Relaxed structures from a DFT study of perovskite KNbO3; (001) film at +2% biaxial strain

They can include metastable forms, forms that only their symmetry keeps from distorting, and reference structures, such as a clean host or a free molecule. Many lattices were held, and may come from another functional. Learned potentials proposed many of the starting structures, and made any amorphous part.

A crystal, started in the perovskite structure (KNbO3), loosely relaxed in PBEsol while clamped as a (001) film:
{"group": "Pmc2_1", "cell": {"a": 3.932, "b": 4.085, "c": 8.17}, "sites": [["K", "2a", 0, 0.0051, 0.0059], ["Nb", "2b", 0.5, 0.4744, 0.2631], ["O", "2a", 0, 0.4811, 0.741], ["O", "2b", 0.5, 0.0164, 0.2469], ["O", "2b", 0.5, 0.4999, 0.9915]]}

A crystal, started in the perovskite structure (KNbO3), loosely relaxed in PBEsol while clamped as a (001) film:
{"group": "Aem2", "cell": {"a": 4.085, "b": 7.88, "c": 8.17}, "sites": [["K", "4a", 0, 0, 0.0121], ["Nb", "4c", 0.4664, 0.25, 0.7689], ["O", "4b", 0.5, 0, 0.2466], ["O", "4c", 0.0071, 0.25, 0.7529], ["O", "4c", 0.4987, 0.25, 0.9971]]}

A crystal, started in the perovskite structure (KNbO3), relaxed in PBEsol while clamped as a (001) film:
{"group": "Amm2", "cell": {"a": 3.933, "b": 5.777, "c": 5.777}, "sites": [["K", "2a", 0, 0, 0.9865], ["Nb", "2b", 0.5, 0, 0.4719], ["O", "2a", 0, 0, 0.5154], ["O", "4e", 0.5, 0.2444, 0.2594]]}

A crystal, started in the perovskite structure (KNbO3), relaxed in r2SCAN+rVV10 while clamped as a (001) film:
{"group": "Amm2", "cell": {"a": 3.934, "b": 5.78, "c": 5.78}, "sites": [["K", "2a", 0, 0, 0.9871], ["Nb", "2b", 0.5, 0, 0.4712], ["O", "2a", 0, 0, 0.5153], ["O", "4e", 0.5, 0.2442, 0.2594]]}

A crystal, started in the perovskite structure (KNbO3), relaxed in LDA while clamped as a (001) film:
{"group": "Amm2", "cell": {"a": 3.906, "b": 5.718, "c": 5.718}, "sites": [["K", "2a", 0, 0, 0.987], ["Nb", "2b", 0.5, 0, 0.475], ["O", "2a", 0, 0, 0.5153], ["O", "4e", 0.5, 0.2462, 0.2576]]}
